Relaxed structures: P42/mnm IrO2(100) on I4/mcm CuAl2(211)

8 cells of IrO2(100) on 3 of CuAl2(211), with [012] along [01-1]; the film is strained by −0.9% and −1.5% in the plane and +1.7% along its normal. The learned potential PET-MAD placed the film on the substrate, for up to three pairs of terminations. DFT then relaxed up to 6 Å on each side of the interface, with the rest of the substrate held and the rest of the film rigid, and the same atoms of each slab alone.

The interface (60 Al, 30 Cu, 48 Ir and 96 O atoms), relaxed in r2SCAN+rVV10:
234
Lattice="-1.3279 7.5546 0 -14.5982 0 0 0 0 38.4" pbc="T T F"
Cu -12.676 7.14 6.958
Cu -7.81 7.14 6.958
Cu -2.944 7.14 6.958
Al -13.785 3.017 7.33
Al -8.919 3.017 7.33
Al -4.053 3.017 7.33
Al -13.817 0.107 7.411
Al -8.95 0.107 7.411
Al -4.085 0.107 7.411
Al -11.629 5.007 7.518
Al -6.763 5.007 7.518
Al -1.897 5.007 7.518
Al -11.376 1.858 7.735
Al -6.51 1.858 7.735
Al -1.644 1.858 7.735
Cu -14.059 5.418 7.961
Cu -9.193 5.418 7.961
Cu -4.327 5.418 7.961
Cu -10.404 3.693 9.23
Cu -5.538 3.693 9.23
Cu -0.672 3.693 9.23
Al -12.885 7.131 9.453
Al -8.019 7.131 9.453
Al -3.153 7.131 9.453
Al -14.054 1.485 9.754
Al -9.188 1.485 9.754
Al -4.322 1.485 9.754
Al -12.857 4.081 9.872
Al -7.991 4.081 9.872
Al -3.125 4.081 9.872
Al -15.372 6.038 10.126
Al -10.506 6.038 10.126
Al -5.64 6.038 10.126
Cu -11.61 1.936 10.358
Cu -6.744 1.936 10.358
Cu -1.878 1.936 10.358
Cu -12.814 0.215 11.543
Cu -7.948 0.215 11.543
Cu -3.082 0.215 11.543
Al -10.39 3.683 11.758
Al -5.523 3.683 11.758
Al -0.657 3.683 11.758
Al -12.903 5.612 12.051
Al -8.037 5.612 12.051
Al -3.171 5.612 12.051
Al -10.396 0.647 12.156
Al -5.53 0.647 12.156
Al -0.664 0.647 12.156
Al -12.9 2.59 12.411
Al -8.017 2.573 12.488
Al -3.155 2.591 12.511
Cu -10.468 6.043 12.653
Cu -5.611 6.016 12.68
Cu -15.353 6.054 12.692
Cu -11.66 4.346 13.814
Cu -6.768 4.277 13.929
Cu -1.912 4.347 13.94
Al -7.913 0.221 14.017
Al -3.093 0.266 14.027
Al -12.782 0.295 14.059
Al -10.376 2.203 14.293
Al -5.516 2.152 14.436
Al -0.65 2.227 14.378
Al -9.207 4.677 14.364
Al -4.347 4.704 14.463
Al -14.103 4.804 14.46
Al -11.799 6.656 14.724
Al -6.901 6.669 14.735
Al -2.056 6.751 14.764
Cu -12.854 2.649 14.869
Cu -8.004 2.561 15.065
Cu -3.122 2.62 15.094
Cu -9.236 0.718 16.07
Cu -4.334 0.762 16.191
Cu -13.946 1.034 16.233
Al -12.318 4.418 16.387
Al -1.881 1.075 16.465
Al -6.853 1.008 16.576
Al -11.539 1.526 16.559
Al -1.677 4.243 16.577
Al -9.49 5.909 16.608
Al -4.558 6.171 16.573
Al -14.239 6.46 16.601
Al -6.836 4.054 16.705
Cu -6.959 6.443 17.195
Cu -2.029 6.585 17.187
Cu -11.714 6.618 17.284
Al -4.059 2.509 17.758
O -5.592 3.34 17.888
O -14.949 3.928 17.909
O -10.812 2.332 18.018
O -9.523 4.848 18.093
O -6.763 0.289 18.225
O -1.417 1.426 18.169
O -13.436 6.792 18.215
O -4.023 6.009 18.253
Al -14.384 2.343 18.656
Al -9.24 3.057 18.666
Ir -11.446 4.236 18.652
Ir -2.103 3.281 18.842
Ir -3.13 0.333 18.912
Ir -12.386 1.124 18.895
Ir -7.069 2.225 18.868
Ir -5.778 5.112 18.933
Ir -9.761 6.888 18.947
Ir -15.103 5.849 18.965
O -12.849 3.084 19.546
O -8.687 1.215 19.629
O -3.624 2.218 19.598
O -7.294 4.062 19.728
O -11.337 5.91 19.728
O -13.903 0.119 19.764
O -2.095 5.004 19.765
O -5.934 6.884 19.782
O -0.539 2.521 20.339
O -9.833 3.456 20.33
O -11.242 0.673 20.53
O -4.668 4.497 20.532
O -8.591 6.365 20.525
O -3.338 7.344 20.535
O -5.99 1.652 20.551
O -13.904 5.377 20.553
Ir -0.442 0.731 21.303
Ir -9.727 1.685 21.314
Ir -4.501 2.685 21.329
Ir -13.721 3.585 21.326
Ir -8.396 4.549 21.302
Ir -3.149 5.506 21.301
Ir -12.396 6.412 21.299
Ir -7.081 7.39 21.292
O -4.294 0.876 22.139
O -13.56 1.768 22.127
O -8.25 2.744 22.128
O -2.965 3.699 22.12
O -12.233 4.62 22.139
O -6.936 5.586 22.148
O -10.915 7.443 22.143
O -1.652 6.503 22.153
O -6.941 0.376 22.742
O -1.64 1.339 22.721
O -10.915 2.264 22.749
O -9.6 5.097 22.734
O -5.607 3.219 22.808
O -14.889 4.147 22.774
O -4.299 6.055 22.758
O -13.563 6.978 22.758
Ir -3.1 0.294 23.577
Ir -12.384 1.224 23.579
Ir -7.084 2.174 23.586
Ir -1.776 3.122 23.575
Ir -11.058 4.059 23.58
Ir -5.76 5.015 23.592
Ir -15.043 5.949 23.582
Ir -9.732 6.89 23.578
O -13.84 0.184 24.438
O -8.531 1.128 24.438
O -3.223 2.073 24.438
O -12.513 3.017 24.438
O -7.205 3.961 24.438
O -1.896 4.906 24.438
O -11.186 5.85 24.438
O -5.878 6.794 24.438
O -11.185 0.657 25.005
O -5.877 1.601 25.005
O -0.569 2.545 25.005
O -9.859 3.49 25.005
O -4.55 4.434 25.005
O -13.84 5.378 25.005
O -8.532 6.323 25.005
O -3.223 7.267 25.005
Ir -0.445 0.762 25.858
Ir -9.735 1.706 25.858
Ir -4.426 2.65 25.858
Ir -13.716 3.595 25.858
Ir -8.408 4.539 25.858
Ir -3.1 5.483 25.858
Ir -12.389 6.428 25.858
Ir -7.081 7.372 25.858
O -4.3 0.861 26.717
O -13.589 1.806 26.717
O -8.281 2.75 26.717
O -2.973 3.695 26.717
O -12.263 4.639 26.717
O -6.954 5.583 26.717
O -1.646 6.527 26.717
O -10.936 7.472 26.717
O -6.952 0.39 27.29
O -1.644 1.335 27.29
O -10.934 2.279 27.29
O -5.625 3.223 27.29
O -14.915 4.168 27.29
O -9.607 5.112 27.29
O -4.299 6.056 27.29
O -13.589 7 27.29
Ir -3.107 0.295 28.15
Ir -12.396 1.24 28.15
Ir -7.088 2.184 28.15
Ir -1.78 3.128 28.15
Ir -11.07 4.073 28.15
Ir -5.761 5.017 28.15
Ir -15.051 5.961 28.15
Ir -9.743 6.906 28.15
O -13.887 0.213 28.976
O -8.579 1.157 28.976
O -3.27 2.101 28.976
O -12.56 3.046 28.976
O -7.252 3.99 28.976
O -1.943 4.934 28.976
O -11.233 5.878 28.976
O -5.925 6.823 28.976
O -11.211 0.672 29.584
O -5.903 1.616 29.584
O -0.594 2.561 29.584
O -9.884 3.505 29.584
O -4.576 4.449 29.584
O -13.866 5.394 29.584
O -8.557 6.338 29.584
O -3.249 7.282 29.584
Ir -0.414 0.75 30.435
Ir -9.704 1.694 30.435
Ir -4.396 2.639 30.435
Ir -13.686 3.583 30.435
Ir -8.377 4.527 30.435
Ir -3.069 5.472 30.435
Ir -12.359 6.416 30.435
Ir -7.051 7.36 30.435
O -9.883 0.051 31.447
O -4.574 0.996 31.447
O -13.864 1.94 31.447
O -8.556 2.884 31.447
O -3.247 3.828 31.447
O -12.537 4.773 31.447
O -7.229 5.717 31.447
O -1.921 6.661 31.447

The strained slab of P42/mnm IrO2(100) alone (48 Ir and 96 O atoms), relaxed in r2SCAN+rVV10:
144
Lattice="-1.3279 7.5546 0 -14.5982 0 0 0 0 26.88" pbc="T T F"
O -7.061 0.437 6.827
O -1.752 1.381 6.827
O -11.042 2.326 6.826
O -5.734 3.27 6.826
O -15.024 4.215 6.826
O -9.715 5.158 6.826
O -4.407 6.103 6.826
O -13.697 7.047 6.826
Ir -3.055 0.266 7.734
Ir -12.344 1.21 7.734
Ir -7.036 2.155 7.734
Ir -1.728 3.099 7.734
Ir -11.018 4.043 7.734
Ir -5.709 4.988 7.734
Ir -14.999 5.932 7.734
Ir -9.691 6.876 7.734
O -13.877 0.203 8.543
O -8.569 1.147 8.543
O -3.26 2.091 8.543
O -12.55 3.036 8.543
O -7.242 3.98 8.543
O -1.933 4.924 8.543
O -11.224 5.869 8.543
O -5.915 6.813 8.543
O -11.249 0.687 9.245
O -5.941 1.631 9.245
O -0.632 2.576 9.245
O -9.922 3.52 9.245
O -4.614 4.464 9.245
O -13.904 5.409 9.245
O -8.595 6.353 9.245
O -3.287 7.297 9.245
Ir -0.424 0.75 10.011
Ir -9.713 1.694 10.011
Ir -4.405 2.639 10.011
Ir -13.695 3.583 10.011
Ir -8.387 4.527 10.011
Ir -3.078 5.472 10.011
Ir -12.368 6.416 10.011
Ir -7.06 7.36 10.011
O -4.262 0.842 10.859
O -13.552 1.786 10.859
O -8.244 2.73 10.859
O -2.936 3.675 10.86
O -12.225 4.619 10.859
O -6.917 5.563 10.859
O -1.609 6.508 10.859
O -10.899 7.452 10.859
O -6.923 0.372 11.463
O -1.615 1.316 11.463
O -10.905 2.261 11.463
O -5.597 3.205 11.463
O -14.887 4.149 11.463
O -9.579 5.094 11.463
O -4.27 6.038 11.463
O -13.56 6.982 11.463
Ir -3.076 0.275 12.304
Ir -12.366 1.219 12.304
Ir -7.057 2.164 12.304
Ir -1.749 3.108 12.304
Ir -11.039 4.052 12.304
Ir -5.73 4.996 12.304
Ir -15.02 5.941 12.304
Ir -9.712 6.885 12.304
O -13.818 0.175 13.158
O -8.509 1.119 13.158
O -3.201 2.063 13.158
O -12.491 3.008 13.158
O -7.183 3.952 13.158
O -1.874 4.896 13.158
O -11.164 5.841 13.158
O -5.856 6.785 13.158
O -11.163 0.648 13.725
O -5.855 1.592 13.725
O -0.547 2.536 13.725
O -9.837 3.481 13.725
O -4.528 4.425 13.725
O -13.818 5.369 13.725
O -8.51 6.313 13.725
O -3.201 7.258 13.725
Ir -0.423 0.753 14.578
Ir -9.713 1.697 14.578
Ir -4.404 2.641 14.578
Ir -13.694 3.586 14.578
Ir -8.386 4.53 14.578
Ir -3.078 5.474 14.578
Ir -12.367 6.419 14.578
Ir -7.059 7.363 14.578
O -4.277 0.852 15.437
O -13.567 1.797 15.437
O -8.259 2.741 15.437
O -2.951 3.685 15.437
O -12.241 4.63 15.437
O -6.932 5.574 15.437
O -1.624 6.518 15.437
O -10.914 7.463 15.437
O -6.93 0.381 16.01
O -1.622 1.325 16.01
O -10.912 2.27 16.01
O -5.604 3.214 16.01
O -14.893 4.158 16.01
O -9.585 5.103 16.01
O -4.277 6.047 16.01
O -13.566 6.991 16.01
Ir -3.085 0.286 16.87
Ir -12.374 1.231 16.87
Ir -7.066 2.175 16.87
Ir -1.758 3.119 16.87
Ir -11.048 4.063 16.87
Ir -5.739 5.008 16.87
Ir -15.029 5.952 16.87
Ir -9.721 6.896 16.87
O -13.865 0.203 17.696
O -8.557 1.148 17.696
O -3.248 2.092 17.696
O -12.538 3.036 17.696
O -7.23 3.981 17.696
O -1.921 4.925 17.696
O -11.211 5.869 17.696
O -5.903 6.814 17.696
O -11.189 0.663 18.304
O -5.881 1.607 18.304
O -0.572 2.551 18.304
O -9.862 3.496 18.304
O -4.554 4.44 18.304
O -13.844 5.384 18.304
O -8.535 6.329 18.304
O -3.227 7.273 18.304
Ir -0.392 0.741 19.156
Ir -9.682 1.685 19.156
Ir -4.374 2.629 19.156
Ir -13.664 3.574 19.156
Ir -8.355 4.518 19.156
Ir -3.047 5.462 19.156
Ir -12.337 6.407 19.156
Ir -7.029 7.351 19.156
O -9.861 0.042 20.168
O -4.552 0.986 20.168
O -13.842 1.931 20.168
O -8.534 2.875 20.168
O -3.225 3.819 20.168
O -12.515 4.764 20.168
O -7.207 5.708 20.168
O -1.899 6.652 20.168
